Relaxed point defects in In2CdGeN4 (Pmn21)

Each is one defect in a periodic cell, named by the atoms that it adds and removes. Nearby atoms may have rearranged, and its site needn't be the most stable one. Unless it was free, the lattice is the bulk crystal's, which may come from another functional.

Ge in place of one N atom (Cd8Ge9In16N31, charge +5), loosely relaxed in r2SCAN+rVV10:
64
Lattice="6.9743 5.8587 -5.5674 6.9743 -5.8587 -5.5674 -6.9743 5.8587 -5.5674" pbc="T T T"
In 5.163 3.934 -14.094
In 8.784 3.934 -14.095
N 6.974 5.223 -14.039
N 6.973 1.144 -12.097
Ge 6.975 5.403 -12.113
N 2.107 4.009 -11.816
N 5.314 4.162 -11.846
N 8.634 4.161 -11.846
N 3.486 0.74 -11.747
N 10.46 0.741 -11.747
N 3.557 6.666 -11.731
N 1.984 9.802 -11.602
In 5.182 1.86 -11.268
In 8.764 1.86 -11.268
In 1.849 1.993 -11.228
Ge 3.617 4.893 -11.168
In 1.759 7.707 -11.142
Cd 6.973 3.734 -10.145
N 3.548 -1.044 -9.262
N 10.399 -1.044 -9.262
N 3.519 4.757 -9.317
N 5.486 2.04 -9.092
N 8.459 2.04 -9.091
N -1.586 1.986 -9.037
N 1.584 1.987 -9.037
N -0.001 5.157 -8.994
N -1.543 7.771 -9.008
N 1.541 7.77 -9.009
N 6.973 -0.695 -8.921
Ge -0.001 1.177 -8.872
In 5.274 -1.854 -8.356
In 8.673 -1.853 -8.355
Cd 3.543 1.009 -8.407
Cd 10.402 1.01 -8.408
Ge 6.973 1.088 -8.391
In -1.722 4.063 -8.424
In 1.72 4.064 -8.424
N 6.973 5.071 -8.426
Cd 3.514 6.83 -8.433
Ge -0.001 6.92 -8.39
In 5.06 3.978 -8.143
In 8.886 3.978 -8.144
N 6.973 1.158 -6.53
N 6.974 -4.575 -6.409
N -1.922 3.951 -6.275
N 1.921 3.951 -6.276
N 4.866 -1.85 -6.249
N 3.415 0.807 -6.162
N 4.989 3.944 -6.034
Cd 6.973 4.944 -5.868
In 5.124 -3.866 -5.66
Cd 6.973 -0.946 -5.672
Ge 3.356 -0.966 -5.6
In 5.213 1.849 -5.574
Cd -0.001 4.947 -5.597
In -1.781 1.967 -5.522
In 1.778 1.967 -5.523
Ge -3.425 4.835 -5.546
Ge 3.424 4.835 -5.546
N 3.453 -1.103 -3.75
N -1.507 1.942 -3.421
N 1.504 1.943 -3.421
Cd 3.457 0.971 -2.866
Ge -0.001 1.075 -2.729

Ge in place of one N atom (Cd8Ge9In16N31, charge -1), loosely relaxed in r2SCAN+rVV10:
64
Lattice="6.9743 5.8587 -5.5674 6.9743 -5.8587 -5.5674 -6.9743 5.8587 -5.5674" pbc="T T T"
N 6.847 4.998 -14.442
In 5.149 3.909 -13.855
In 8.689 4.036 -13.945
N 6.96 1.189 -12.045
N 1.967 4.01 -11.922
N 8.952 3.959 -11.805
N 1.937 9.817 -11.766
N 10.476 0.779 -11.677
N 4.973 3.929 -11.723
N 3.444 6.639 -11.682
In 1.82 1.918 -11.407
In 8.738 1.922 -11.153
Cd 0.045 4.907 -11.163
In 5.166 1.877 -11.121
Cd 6.966 4.834 -11.133
Ge 3.452 4.852 -11.141
In 1.739 7.786 -11.103
N 3.536 -1.257 -9.318
N 10.465 -1.107 -9.268
N 3.507 4.893 -9.279
N -1.627 1.863 -8.973
N 5.524 1.939 -9.01
N 8.523 1.912 -9.014
N -1.581 7.792 -8.998
N 1.495 7.828 -8.972
N 6.947 -0.725 -8.898
Ge 1.799 1.86 -8.941
N 6.964 5.064 -8.894
N -0.055 5.217 -8.916
In 8.682 -1.908 -8.488
In -1.685 3.925 -8.37
In 5.184 3.962 -8.382
Cd 3.478 6.924 -8.354
In 5.286 -1.951 -8.334
Ge -0.155 0.921 -8.288
Cd 10.406 0.941 -8.348
Ge 7.016 1.061 -8.348
In 8.69 3.936 -8.334
In 1.728 4.226 -8.275
Ge -0.048 6.979 -8.34
Cd 3.814 0.74 -8.234
N 6.966 -4.737 -6.568
N 6.978 1.152 -6.484
N -0.097 1.036 -6.409
N -3.422 6.543 -6.279
N 5.045 -1.926 -6.195
N -1.946 3.923 -6.24
N 4.996 3.97 -6.238
N 1.914 4.038 -6.11
N 3.538 0.727 -5.979
In 1.738 1.903 -5.723
In 5.259 -3.971 -5.554
In -1.805 1.904 -5.554
In 5.24 1.95 -5.561
Ge -3.472 4.805 -5.609
Cd 6.957 4.947 -5.574
Cd -0.066 4.962 -5.585
Ge 3.506 -1.079 -5.534
Ge 3.493 4.853 -5.549
N 3.49 -1.24 -3.689
N 1.513 1.89 -3.52
N -1.527 1.907 -3.44
Cd 3.468 0.888 -2.953
Ge -0.008 1.008 -2.855

Ge in place of one N atom (Cd8Ge9In16N31, charge +2, atomic moments summing to 2.1 μB), loosely relaxed in r2SCAN+rVV10:
64
Lattice="6.9743 5.8587 -5.5674 6.9743 -5.8587 -5.5674 -6.9743 5.8587 -5.5674" pbc="T T T"
N 6.886 5.029 -14.456
In 5.146 3.91 -13.89
In 8.683 3.968 -13.935
N 6.955 1.173 -12.067
N 1.929 4.03 -11.891
N 3.535 0.718 -11.792
N 4.973 3.951 -11.763
N 8.918 3.96 -11.805
N 1.919 9.829 -11.772
N 10.442 0.769 -11.696
N 3.451 6.635 -11.697
In 1.813 1.934 -11.65
In 8.716 1.922 -11.158
Ge 3.452 4.851 -11.165
In 5.194 1.909 -11.144
Cd 6.957 4.846 -11.146
In 1.725 7.785 -11.143
N 3.484 -1.167 -9.293
N 10.455 -1.091 -9.276
N 3.48 4.811 -9.294
Ge 1.78 1.888 -9.058
N -1.597 1.907 -8.998
N 8.498 1.935 -9.02
N 5.486 1.962 -9.023
N -1.568 7.791 -9.018
N 1.501 7.789 -9.006
N 6.91 -0.708 -8.912
N 6.954 5.094 -8.919
N -0.068 5.177 -8.92
In 8.654 -1.835 -8.485
In 5.255 -1.946 -8.353
Cd 10.383 0.96 -8.367
Ge 6.992 1.073 -8.356
In -1.741 3.963 -8.352
In 5.209 3.984 -8.372
Cd 3.472 6.898 -8.37
Ge -0.045 6.965 -8.357
In 8.674 3.961 -8.343
Cd 3.86 0.74 -8.206
Ge -0.256 0.889 -8.249
In 1.728 4.34 -8.226
N 6.921 -4.741 -6.549
N 6.954 1.154 -6.499
N -0.068 1.095 -6.427
N 5.009 -1.909 -6.217
N -1.979 3.949 -6.225
N 4.986 3.973 -6.239
N 1.907 4 -6.132
N 3.485 0.752 -6.023
In 5.202 -3.951 -5.589
Ge 3.47 -1.071 -5.557
Cd 6.958 -0.93 -5.609
In -1.826 1.93 -5.568
In 1.73 1.914 -5.597
In 5.228 1.958 -5.577
Ge -3.51 4.815 -5.595
Ge 3.49 4.852 -5.56
Cd 6.943 4.932 -5.595
Cd -0.087 4.971 -5.586
N 3.466 -1.198 -3.707
N -1.561 1.911 -3.458
N 1.507 1.923 -3.42
Cd 3.497 0.896 -2.95
Ge -0.047 1.019 -2.846

Ge in place of one N atom (Cd8Ge9In16N31, charge +4, atomic moments summing to 0.7 μB), loosely relaxed in r2SCAN+rVV10:
64
Lattice="6.9743 5.8587 -5.5674 6.9743 -5.8587 -5.5674 -6.9743 5.8587 -5.5674" pbc="T T T"
In 5.172 3.951 -14.08
In 8.775 3.951 -14.081
N 6.974 5.255 -13.96
N 6.973 1.156 -12.086
Ge 6.975 5.299 -12.027
N 8.752 4.055 -11.851
N 3.446 0.737 -11.762
N 10.5 0.737 -11.764
N 2.053 4.015 -11.818
N 5.196 4.056 -11.85
N 3.576 6.661 -11.723
N 1.972 9.801 -11.598
In 5.148 1.849 -11.281
In 8.798 1.849 -11.281
In 1.806 1.989 -11.213
Ge 3.584 4.874 -11.172
In 1.777 7.705 -11.139
Cd 6.974 3.666 -10.146
N 3.542 -1.028 -9.261
N 10.405 -1.028 -9.261
N 3.515 4.766 -9.315
N -1.588 2.014 -9.053
N 1.584 2.015 -9.051
N 5.487 2.032 -9.091
N 8.459 2.032 -9.09
N -0.001 5.174 -8.984
N -1.541 7.784 -9.008
N 1.538 7.784 -9.01
N 6.973 -0.702 -8.926
Ge -0.002 1.266 -8.612
Cd 3.529 6.85 -8.459
In 5.269 -1.868 -8.374
In 8.677 -1.867 -8.374
Cd 3.527 1.024 -8.402
Cd 10.418 1.024 -8.402
Ge 6.973 1.076 -8.386
In -1.725 4.082 -8.42
In 1.722 4.083 -8.42
N 6.973 5.062 -8.446
Ge -0.001 6.936 -8.38
In 5.063 3.988 -8.146
In 8.883 3.989 -8.146
N 6.974 -4.586 -6.456
N 6.973 1.173 -6.526
N 4.92 -1.844 -6.251
N -1.939 3.976 -6.277
N 1.937 3.976 -6.277
N 3.397 0.802 -6.154
N 5 3.942 -6.031
Cd 6.973 4.964 -5.86
Cd 6.973 -0.935 -5.665
In 5.167 -3.87 -5.647
Ge 3.39 -0.985 -5.605
In 5.196 1.847 -5.57
In -1.69 1.957 -5.606
In 1.687 1.957 -5.606
Cd -0.001 4.951 -5.607
Ge -3.437 4.841 -5.546
Ge 3.436 4.84 -5.546
N 3.457 -1.092 -3.747
N -1.503 1.942 -3.474
N 1.5 1.943 -3.474
Cd 3.442 0.992 -2.89
Ge -0.001 1.075 -2.764

Ge in place of one Cd atom (Cd7Ge9In16N32, charge +2), loosely relaxed in r2SCAN+rVV10:
64
Lattice="6.9743 5.8587 -5.5674 6.9743 -5.8587 -5.5674 -6.9743 5.8587 -5.5674" pbc="T T T"
N 6.968 5.108 -14.53
In 5.24 3.967 -13.969
In 8.696 3.967 -13.971
N 1.949 3.966 -11.83
N 5.027 3.95 -11.819
N 8.911 3.951 -11.821
N 2.081 9.772 -11.808
N 3.492 0.765 -11.715
N 10.444 0.764 -11.716
N 3.507 6.632 -11.679
In 1.751 1.914 -11.161
In 5.193 1.927 -11.172
In 8.745 1.927 -11.173
Ge 3.49 4.822 -11.166
Cd 6.969 4.922 -11.157
In 1.748 7.741 -11.151
N 3.505 -1.13 -9.284
N 10.431 -1.13 -9.285
N 3.463 4.711 -9.296
N 6.969 -0.72 -9.228
N -1.545 1.915 -9.007
N 1.531 1.915 -9.007
N 5.424 1.919 -9.042
N 8.512 1.919 -9.042
N -1.52 7.756 -8.977
N 1.508 7.755 -8.977
N -0.006 5.09 -8.942
N 6.969 5.097 -8.885
In 5.248 -1.912 -8.394
In 8.689 -1.913 -8.394
Ge -0.006 1.033 -8.39
Cd 3.483 0.952 -8.377
Cd 10.452 0.952 -8.377
Ge 6.968 1.081 -8.448
In -1.717 3.953 -8.389
In 1.704 3.953 -8.389
In 5.22 3.957 -8.377
In 8.716 3.957 -8.377
Ge -0.006 6.848 -8.374
Cd 3.494 6.801 -8.415
N 6.969 1.111 -6.576
N 6.968 -4.733 -6.496
N -0.006 1.122 -6.525
N -0.005 6.736 -6.412
N 5.015 -1.893 -6.261
N 4.882 3.913 -6.24
N 3.456 0.773 -6.111
N -1.677 4.103 -6.14
N 1.663 4.104 -6.14
Cd 6.968 4.891 -5.654
In 5.211 -3.946 -5.594
Ge 3.474 -1.036 -5.598
Cd 6.969 -0.951 -5.621
In -1.725 1.912 -5.589
In 1.713 1.912 -5.589
In 5.216 1.882 -5.583
Ge -3.429 4.865 -5.561
Ge 3.416 4.865 -5.562
Ge -0.007 4.987 -5.61
N 3.5 -1.147 -3.728
N -1.527 1.913 -3.451
N 1.514 1.913 -3.452
Cd 3.468 0.943 -2.847
Ge -0.006 1.036 -2.794

Ge in place of one In atom (Cd8Ge9In15N32, charge +1), relaxed in r2SCAN+rVV10:
64
Lattice="6.9743 5.8587 -5.5674 6.9743 -5.8587 -5.5674 -6.9743 5.8587 -5.5674" pbc="T T T"
N 6.975 5.109 -14.481
In 5.251 3.947 -13.941
In 8.692 3.946 -13.911
N 6.949 1.122 -12.052
N 5.045 3.95 -11.789
N 8.915 3.954 -11.767
N 1.93 9.802 -11.795
N 10.493 0.751 -11.681
N 1.983 3.734 -11.717
N 3.467 6.555 -11.679
N 3.288 0.866 -11.599
In 8.731 1.895 -11.154
Cd 6.978 4.967 -11.158
Ge 1.744 1.92 -11.149
In 5.194 1.911 -11.145
Ge 3.51 4.764 -11.117
In 1.754 7.755 -11.137
N 10.453 -1.156 -9.276
N 3.464 -1.125 -9.267
N 3.506 4.704 -9.263
N 1.504 1.912 -9.245
N -1.551 1.922 -9.011
N 5.444 1.897 -9.004
N 8.506 1.902 -9.007
N -1.535 7.752 -8.994
N 1.535 7.76 -8.988
N 6.994 -0.769 -8.883
N 0.006 5.094 -8.909
N 6.984 5.133 -8.859
In 5.235 -1.893 -8.376
Cd 10.456 0.93 -8.385
Ge -0.014 1.046 -8.426
Cd 3.465 0.96 -8.405
Ge 6.981 1.03 -8.358
In 1.734 3.939 -8.399
In 5.266 3.943 -8.351
In 8.712 3.944 -8.38
In -1.739 3.967 -8.358
Cd 3.5 6.793 -8.384
Ge 0.001 6.886 -8.354
In 8.711 -1.931 -8.343
N 0.017 1.204 -6.559
N 6.984 1.101 -6.488
N 7.156 -4.604 -6.431
N 1.969 3.943 -6.257
N 5.014 -1.912 -6.232
N 3.488 0.752 -6.151
N -2.007 4.01 -6.206
N 5.043 3.951 -6.205
In 5.244 -3.939 -5.583
Ge 3.486 -1.037 -5.581
Cd 6.978 -0.976 -5.602
In -1.769 1.918 -5.592
In 1.775 1.911 -5.587
In 5.225 1.89 -5.58
Ge -3.563 4.848 -5.553
Ge 3.496 4.811 -5.58
Cd 0.011 4.899 -5.59
Cd 6.982 4.936 -5.604
N 3.488 -1.111 -3.71
N 1.561 1.912 -3.458
N -1.499 1.909 -3.418
Cd 3.487 0.954 -2.792
Ge 0.055 1.068 -2.78

In in place of one N atom (Cd8Ge8In17N31, charge +2), loosely relaxed in r2SCAN+rVV10:
64
Lattice="6.9743 5.8587 -5.5674 6.9743 -5.8587 -5.5674 -6.9743 5.8587 -5.5674" pbc="T T T"
N 7.024 5.239 -14.432
In 8.712 4.002 -13.953
In 5.274 4.091 -13.853
Cd 3.47 6.844 -13.874
N 6.975 1.142 -12.048
In 1.912 1.691 -12.02
N 1.892 3.875 -11.8
N 8.917 3.935 -11.821
N 1.927 9.805 -11.783
N 10.455 0.751 -11.681
N 4.962 3.933 -11.722
N 3.421 6.557 -11.604
Cd 6.971 4.855 -11.176
In 5.178 1.877 -11.138
In 8.73 1.911 -11.135
Ge 3.406 4.768 -11.132
In 1.73 7.775 -11.114
Cd -0.009 10.782 -11.108
In 2.225 2.364 -9.425
N 3.526 -1.199 -9.329
N 10.488 -1.082 -9.201
N 3.27 4.515 -9.227
N -1.571 1.929 -8.974
N 5.521 1.935 -9.005
N 8.534 1.896 -8.993
N 1.533 7.799 -8.976
N -1.494 7.96 -9.027
N 6.916 5.047 -8.938
N -0.156 5.258 -8.94
N 6.913 -0.745 -8.841
In 5.249 -2.023 -8.357
In 8.682 -1.828 -8.443
In 8.659 3.942 -8.353
Cd 3.441 6.79 -8.363
Ge 7.018 1.054 -8.327
Ge -0.016 1.174 -8.271
In 5.186 3.946 -8.347
In -1.784 3.964 -8.349
Ge -0.048 7.038 -8.345
Cd 3.881 0.665 -8.225
In 1.472 4.459 -7.921
N 6.897 -4.789 -6.548
N 6.973 1.125 -6.47
N 0.006 1.106 -6.408
N -3.275 6.432 -6.417
N 5.003 -1.937 -6.23
N -1.953 3.846 -6.223
N 4.995 3.987 -6.214
N 3.501 0.748 -6.045
N 1.908 3.995 -5.947
Ge 3.466 -1.095 -5.585
Cd 6.945 -0.967 -5.612
In -1.8 1.833 -5.588
In 5.252 1.971 -5.589
Ge -3.469 4.757 -5.633
In 5.22 -3.965 -5.548
In 1.751 1.888 -5.515
Ge 3.518 4.859 -5.485
Cd -0.177 4.974 -5.481
N 3.436 -1.208 -3.74
N -1.61 1.827 -3.464
N 1.516 1.878 -3.306
Cd 3.676 0.884 -3.089
Ge -0.104 0.958 -2.842

In in place of one N atom (Cd8Ge8In17N31, charge +4), loosely relaxed in r2SCAN+rVV10:
64
Lattice="6.9743 5.8587 -5.5674 6.9743 -5.8587 -5.5674 -6.9743 5.8587 -5.5674" pbc="T T T"
N 6.966 5.167 -14.498
In 8.656 3.967 -13.945
In 5.238 4.051 -13.869
N 6.936 1.144 -12.061
N 8.874 3.978 -11.814
N 1.896 9.821 -11.834
N 3.459 0.748 -11.656
N 1.838 3.993 -11.659
N 4.966 3.957 -11.737
N 10.414 0.79 -11.646
N 3.444 6.606 -11.648
In 1.722 1.862 -11.191
In 5.166 1.911 -11.151
Cd 6.951 4.946 -11.228
In 1.738 7.793 -11.177
In 8.705 1.949 -11.147
Ge 3.448 4.832 -11.119
N 3.441 -1.279 -9.36
In 1.042 4.357 -9.259
N 10.468 -1.065 -9.189
N 3.325 4.669 -9.212
N -1.536 1.94 -8.999
N 5.379 2.003 -9.006
N 8.478 1.956 -9.023
N 1.49 2.101 -9.004
N 7.086 5.204 -8.977
N -1.563 7.833 -9.004
N 1.529 7.754 -9.026
N 6.91 -0.7 -8.861
In 5.211 -2.007 -8.462
Cd 3.639 0.649 -8.494
In 5.416 4.106 -8.5
Ge 6.938 1.129 -8.391
In -1.797 3.956 -8.384
In 8.745 3.988 -8.399
In 8.685 -1.813 -8.334
Cd 10.433 1.021 -8.349
Ge 0.002 1.104 -8.343
Cd -3.492 6.84 -8.339
Cd 3.46 6.779 -8.321
Ge -0.024 7.11 -8.313
In 2.954 3.092 -7.66
N -0.013 1.17 -6.491
N 6.927 1.26 -6.522
N 6.901 -4.742 -6.449
N 4.793 3.922 -6.371
N 4.9 -1.92 -6.313
N -1.986 3.956 -6.264
N 3.408 0.843 -6.187
Cd 6.76 -0.861 -6.072
N 1.902 3.942 -6.046
In 5.165 -3.925 -5.562
Ge 3.422 -0.994 -5.637
In -1.793 1.898 -5.61
In 5.18 1.947 -5.563
Ge -3.537 4.798 -5.642
Cd -0.05 4.906 -5.601
Cd 6.905 4.891 -5.619
Ge 3.419 4.907 -5.467
In 1.626 1.86 -5.36
N 3.507 -1.043 -3.768
N -1.562 1.833 -3.465
N 1.526 1.982 -3.263
Ge -0.018 1.081 -2.737

In in place of one N atom (Cd8Ge8In17N31, charge +6), loosely relaxed in r2SCAN+rVV10:
64
Lattice="6.9743 5.8587 -5.5674 6.9743 -5.8587 -5.5674 -6.9743 5.8587 -5.5674" pbc="T T T"
N 6.954 5.032 -14.449
In 5.194 3.876 -13.861
In 8.714 3.91 -13.908
In 2.109 1.702 -12.048
N 8.937 3.942 -11.791
N 1.954 9.866 -11.762
N 10.301 0.66 -11.733
N 1.869 3.851 -11.717
N 4.974 3.927 -11.741
N 3.455 6.55 -11.645
In 5.296 1.892 -11.158
In 8.665 1.913 -11.187
Ge 3.44 4.76 -11.085
Cd 6.976 4.808 -11.065
In 1.791 7.839 -11.124
Cd 0.022 10.809 -11.142
In 0.336 3.083 -10.37
N 3.452 -1.086 -9.248
N 10.468 -1.087 -9.176
N 3.415 4.636 -9.229
N 8.505 1.964 -9.065
N -1.1 2.057 -9.14
N -1.458 7.788 -9.07
N 5.435 1.99 -9.041
N -0.008 5.019 -8.999
N 1.565 7.739 -9.008
N 6.898 -0.68 -8.79
N 6.962 5.133 -8.827
In 8.626 -1.823 -8.425
Ge 6.971 1.158 -8.411
Cd 3.492 6.811 -8.426
Ge 0.024 6.899 -8.41
In 5.204 -1.928 -8.347
Cd 3.727 0.857 -8.281
Cd 10.259 0.923 -8.278
In 5.23 3.991 -8.327
In 8.69 3.97 -8.326
In -1.772 3.959 -8.202
Ge -0.237 0.778 -8.14
In 1.783 4.371 -7.996
N 6.984 1.468 -6.576
N 0.017 6.878 -6.554
N 6.986 -4.598 -6.388
N 0.016 1.076 -6.393
N -3.204 6.449 -6.282
N 5.079 -2.002 -6.154
N 5.001 4.074 -6.191
N 3.533 0.715 -6.06
N -1.952 3.819 -6.117
N 1.906 3.879 -5.988
Cd 6.685 -0.46 -5.864
In 4.991 -4.125 -5.656
Ge 3.499 -1.118 -5.556
In 5.19 2.073 -5.607
In -1.786 1.812 -5.49
In 1.791 1.809 -5.458
Ge -3.462 4.764 -5.546
Ge 3.468 4.802 -5.465
Cd -0.1 4.905 -5.477
N 3.507 -1.285 -3.711
N -1.548 1.908 -3.376
N 1.586 1.889 -3.241
Cd 3.723 0.788 -3.056
Ge -0.05 1.043 -2.743

In in place of one N atom (Cd8Ge8In17N31, charge -2), loosely relaxed in r2SCAN+rVV10:
64
Lattice="6.9743 5.8587 -5.5674 6.9743 -5.8587 -5.5674 -6.9743 5.8587 -5.5674" pbc="T T T"
N 6.799 4.962 -14.439
In 8.688 4.098 -13.948
In 5.114 3.903 -13.816
N 6.94 1.222 -12.034
N 1.967 4.034 -11.979
N 8.96 3.959 -11.808
N 1.93 9.818 -11.763
N 10.48 0.791 -11.679
N 4.951 3.924 -11.688
N 3.425 6.652 -11.677
In 1.847 1.922 -11.512
In 8.736 1.925 -11.158
Cd 0.061 4.901 -11.16
In 5.126 1.867 -11.092
Cd 6.964 4.816 -11.129
Ge 3.431 4.865 -11.134
In 1.735 7.799 -11.072
N 3.567 -1.325 -9.34
N 10.472 -1.094 -9.265
N 3.505 4.965 -9.275
N -1.669 1.85 -8.973
In 1.89 1.883 -8.956
N 8.542 1.91 -9.022
N 5.577 1.954 -9.006
N -1.606 7.816 -8.998
N 6.94 -0.714 -8.899
N 6.958 5.039 -8.893
N -0.086 5.279 -8.929
N 1.478 7.869 -8.947
In 8.676 -1.91 -8.552
In -1.652 3.911 -8.376
In 5.146 3.96 -8.392
In 5.316 -1.983 -8.328
Ge -0.187 0.898 -8.299
Cd 10.393 0.937 -8.331
Ge 7.048 1.067 -8.339
In 8.688 3.927 -8.327
Ge -0.073 7.025 -8.33
Cd 3.471 6.979 -8.346
Cd 3.964 0.645 -8.169
In 1.7 4.311 -8.246
N 6.968 -4.743 -6.593
N 6.988 1.158 -6.475
N -0.122 1.006 -6.403
N -1.938 3.908 -6.254
N -3.396 6.508 -6.345
N 5.059 -1.938 -6.194
N 4.991 3.985 -6.246
N 1.894 4.076 -6.056
N 3.568 0.713 -5.914
In 1.742 1.902 -5.792
In -1.812 1.898 -5.558
In 5.252 1.974 -5.556
Ge -3.464 4.79 -5.625
Cd -0.097 4.987 -5.587
Cd 6.954 4.958 -5.566
In 5.277 -3.98 -5.547
Ge 3.517 -1.103 -5.52
Ge 3.497 4.869 -5.542
N 3.498 -1.292 -3.682
N 1.511 1.874 -3.556
N -1.519 1.895 -3.451
Cd 3.472 0.855 -3.017
Ge -0.007 0.987 -2.88

In in place of one N atom (Cd8Ge8In17N31, charge +3, atomic moments summing to 0.6 μB), loosely relaxed in r2SCAN+rVV10:
64
Lattice="6.9743 5.8587 -5.5674 6.9743 -5.8587 -5.5674 -6.9743 5.8587 -5.5674" pbc="T T T"
N 7.014 5.169 -14.452
In 8.715 3.971 -13.942
In 5.263 4.05 -13.852
Cd 3.449 6.857 -13.876
N 6.995 1.088 -12.072
In 1.879 1.661 -12.014
N 8.923 3.92 -11.813
N 1.932 9.802 -11.795
N 10.418 0.701 -11.718
N 1.912 3.83 -11.72
N 4.986 3.928 -11.72
N 3.433 6.557 -11.61
Cd 6.986 4.864 -11.181
In 5.225 1.878 -11.133
In 8.722 1.903 -11.126
Ge 3.443 4.777 -11.129
In 1.728 7.772 -11.13
Cd -0.009 10.749 -11.126
In 2.052 2.592 -9.432
N 3.509 -1.183 -9.318
N 10.486 -1.075 -9.169
N 3.294 4.517 -9.225
N -1.568 1.905 -8.997
N 5.483 1.923 -8.996
N 8.508 1.903 -8.993
N 1.533 7.769 -8.985
N -1.525 7.926 -9.038
N 6.917 5.051 -8.948
N -0.086 5.219 -8.931
N 6.931 -0.749 -8.828
In 8.682 -1.845 -8.415
In -1.732 3.947 -8.364
In 8.671 3.948 -8.367
Cd 3.519 6.894 -8.403
Ge -0.074 7.028 -8.375
In 5.245 -1.974 -8.347
Cd 3.748 0.74 -8.286
Ge 6.995 1.049 -8.323
Ge -0.053 1.079 -8.31
In 5.198 3.942 -8.332
In 1.631 4.806 -7.808
N 6.875 -4.809 -6.555
N 0.02 1.113 -6.459
N 6.972 1.112 -6.467
N -3.307 6.474 -6.315
N 5.007 -1.953 -6.223
N -1.963 3.86 -6.241
N 4.998 3.962 -6.199
N 3.487 0.73 -6.078
N 1.919 3.971 -5.939
In 5.192 -3.986 -5.571
Ge 3.473 -1.097 -5.588
Cd 6.941 -0.972 -5.608
In -1.783 1.846 -5.623
In 5.23 1.934 -5.607
Ge -3.477 4.751 -5.62
In 1.758 1.877 -5.525
Ge 3.53 4.823 -5.45
Cd -0.181 4.923 -5.457
N 3.469 -1.217 -3.737
N -1.565 1.883 -3.501
N 1.531 1.869 -3.3
Cd 3.665 0.854 -3.037
Ge -0.1 0.962 -2.854

In in place of one N atom (Cd8Ge8In17N31, charge +1, atomic moments summing to 0.6 μB), loosely relaxed in r2SCAN+rVV10:
64
Lattice="6.9743 5.8587 -5.5674 6.9743 -5.8587 -5.5674 -6.9743 5.8587 -5.5674" pbc="T T T"
N 6.991 5.198 -14.443
In 8.715 4.012 -13.948
In 5.253 4.05 -13.85
Cd 3.463 6.812 -13.861
N 6.97 1.156 -12.054
N 1.907 3.963 -11.934
N 8.927 3.941 -11.813
N 1.926 9.805 -11.774
N 10.457 0.755 -11.708
In 1.865 1.804 -11.733
N 4.959 3.934 -11.722
N 3.43 6.577 -11.601
Ge 3.388 4.773 -11.154
Cd 6.964 4.848 -11.161
In 5.161 1.876 -11.14
In 8.734 1.911 -11.142
In 1.731 7.778 -11.112
N 3.538 -1.209 -9.322
N 3.289 4.568 -9.256
N 10.502 -1.086 -9.232
In 2.136 2.187 -9.169
N -1.619 1.919 -8.986
N 5.577 1.935 -9.034
N 8.562 1.889 -8.999
N 1.521 7.804 -8.974
N -1.529 7.92 -9.013
N 6.924 -0.747 -8.86
N 6.92 5.04 -8.927
N -0.136 5.247 -8.944
In 8.689 -1.873 -8.511
In 5.171 3.927 -8.376
In -1.771 3.962 -8.356
Cd 3.466 6.81 -8.392
In 5.272 -2.025 -8.348
Ge 7.048 1.048 -8.34
Ge -0.091 1.128 -8.278
In 8.66 3.932 -8.345
Ge -0.061 7.031 -8.348
Cd 3.99 0.641 -8.17
In 1.546 4.514 -7.963
N 6.914 -4.773 -6.574
N 6.976 1.135 -6.479
N -0.037 1.08 -6.415
N -3.338 6.472 -6.386
N 5.014 -1.935 -6.217
N -1.96 3.868 -6.23
N 4.995 3.977 -6.237
N 3.529 0.729 -5.991
N 1.898 4.027 -5.966
In 5.23 -3.972 -5.566
Ge 3.477 -1.1 -5.553
Cd 6.981 -0.973 -5.625
In -1.803 1.856 -5.576
In 1.749 1.889 -5.613
In 5.256 1.97 -5.571
Ge -3.477 4.78 -5.629
Cd 6.961 4.937 -5.564
Ge 3.527 4.862 -5.508
Cd -0.178 4.983 -5.498
N 3.44 -1.213 -3.712
N -1.581 1.835 -3.461
N 1.509 1.875 -3.422
Cd 3.566 0.909 -3.04
Ge -0.054 0.967 -2.858

In in place of one N atom (Cd8Ge8In17N31, charge +5, atomic moments summing to 0.6 μB), loosely relaxed in r2SCAN+rVV10:
64
Lattice="6.9743 5.8587 -5.5674 6.9743 -5.8587 -5.5674 -6.9743 5.8587 -5.5674" pbc="T T T"
N 6.945 5.043 -14.434
In 5.201 3.861 -13.868
In 8.702 3.911 -13.916
N 6.993 1.065 -12.11
In 2.122 1.756 -12.114
N 8.894 3.939 -11.791
N 1.929 9.849 -11.773
N 10.358 0.692 -11.699
N 1.86 3.883 -11.717
N 4.964 3.914 -11.745
N 3.46 6.562 -11.679
In 8.681 1.905 -11.152
In 1.766 7.805 -11.157
In 5.289 1.885 -11.13
Ge 3.442 4.782 -11.104
Cd 6.952 4.824 -11.079
Cd 0.008 10.815 -11.132
In 0.608 2.791 -10.065
N 3.423 -1.056 -9.269
N 10.488 -1.08 -9.176
N 3.461 4.708 -9.24
N -1.319 1.99 -9.09
N -1.441 7.776 -9.086
N 8.498 1.948 -9.023
N 5.433 1.979 -9.004
N 1.563 7.744 -9.027
N 6.9 -0.687 -8.87
N 0.012 5.008 -8.943
N 6.964 5.157 -8.837
In 5.192 -1.869 -8.379
In 8.636 -1.769 -8.433
Ge 6.966 1.112 -8.376
Cd 3.479 6.839 -8.387
Ge 0.039 6.892 -8.398
Cd 3.618 0.917 -8.319
Cd 10.382 0.986 -8.342
In 5.247 3.998 -8.329
In 8.681 3.974 -8.34
In -1.785 3.971 -8.234
Ge -0.249 0.803 -8.136
In 1.844 4.284 -8.015
N 6.977 1.265 -6.529
N 7.004 -4.609 -6.373
N -0.008 1.102 -6.381
N -3.219 6.461 -6.303
N 5 -1.938 -6.229
N 5.013 4.026 -6.192
N 3.48 0.743 -6.084
N -1.975 3.838 -6.137
N 1.926 3.915 -5.982
In 5.032 -4.001 -5.688
Cd 6.795 -0.708 -5.74
Ge 3.457 -1.087 -5.593
In 5.213 1.997 -5.638
Ge -3.491 4.774 -5.567
In -1.812 1.836 -5.482
In 1.77 1.848 -5.453
Ge 3.504 4.818 -5.465
Cd -0.097 4.916 -5.541
N 3.486 -1.266 -3.741
N -1.558 1.941 -3.366
N 1.573 1.924 -3.242
Cd 3.729 0.795 -3.077
Ge -0.06 1.066 -2.741
